Relaxed surfaces of NNaTi9Ta4S25 (P1)

Miller indices refer to the conventional cell with roughly a = 12.3 Å, b = 12.3 Å, c = 6.8 Å, alpha = 90.0°, beta = 90.0°, gamma = 120.0°. A slab's termination, or an adsorbate's site, needn't be the most stable one. Unless it was free, the lattice is the bulk crystal's, which may come from another functional.

A (001) slab (2 N, 2 Na, 50 S, 8 Ta and 18 Ti atoms), relaxed in r2SCAN with the first 27 atoms held:
80
Lattice="12.2913 0 0 -6.1453 10.6472 0 0 0 26.5341" pbc="T T F"
Ti 5.205 0.171 10.833
Ta 8.573 1.105 10.794
Ti -0.402 1.717 10.785
Ta 2.852 2.645 10.794
Ti 6.155 3.546 10.8
Ti 9.499 4.409 10.834
Ti 3.719 6.068 10.844
Ta 7.047 6.869 10.82
Ti -1.919 7.696 10.833
Ti 1.453 8.482 10.826
Ti 4.841 9.417 10.793
Ti -4.439 10.123 10.793
Ta 0.433 5.203 10.863
S 4.736 2.153 12.249
S 8.058 3.018 12.249
S 3.319 7.954 12.233
S -2.392 9.549 12.235
S 10.372 0.56 12.329
S 1.449 1.383 12.326
S -0.937 3.786 12.254
S 2.379 4.641 12.268
S 5.646 5.467 12.253
S -3.307 6.279 12.255
S -0.003 7.111 12.269
S 6.621 8.705 12.341
S 0.946 10.374 12.251
Na 6.148 3.546 14.193
Na 6.138 3.549 7.46
S 3.275 0.78 9.362
S 6.613 1.614 9.36
S 9.98 2.444 9.374
S 0.917 3.234 9.379
S 4.237 4.117 9.367
S 7.586 4.922 9.36
S -1.418 5.747 9.376
S 1.881 6.556 9.379
S 5.191 7.419 9.376
S -3.806 8.232 9.379
S -0.473 8.995 9.39
S 2.888 9.819 9.371
N 6.148 10.64 10.073
S 3.278 0.786 16.079
S 6.619 1.618 16.117
S 9.975 2.435 16.088
S 0.933 3.223 16.089
S 4.247 4.107 16.123
S 7.582 4.914 16.118
S -1.424 5.728 16.077
S 1.898 6.55 16.081
S 5.202 7.407 16.091
S -3.816 8.22 16.09
S -0.476 9.004 16.092
S 2.892 9.829 16.083
N -6.14 10.636 16.774
Ta 8.57 1.123 17.535
Ti -0.396 1.716 17.479
Ta 2.881 2.638 17.535
Ta 0.435 5.194 17.547
Ti -1.924 7.694 17.518
Ti 1.461 8.478 17.512
Ti 4.844 9.413 17.484
Ti -4.435 10.117 17.485
Ti 5.204 0.178 17.55
Ti 6.157 3.54 17.582
Ti 9.494 4.388 17.554
Ti 3.738 6.062 17.562
Ta 7.033 6.842 17.562
S 0 7.105 18.948
S 3.319 7.954 18.93
S -2.392 9.539 18.931
S 10.386 0.551 19.032
S 1.447 1.369 19.029
S 4.743 2.154 18.989
S 8.055 3.01 18.989
S -0.926 3.78 18.952
S 2.375 4.641 18.971
S 5.652 5.455 18.993
S -3.295 6.276 18.959
S 6.621 8.709 19.043
S 0.947 10.358 18.954
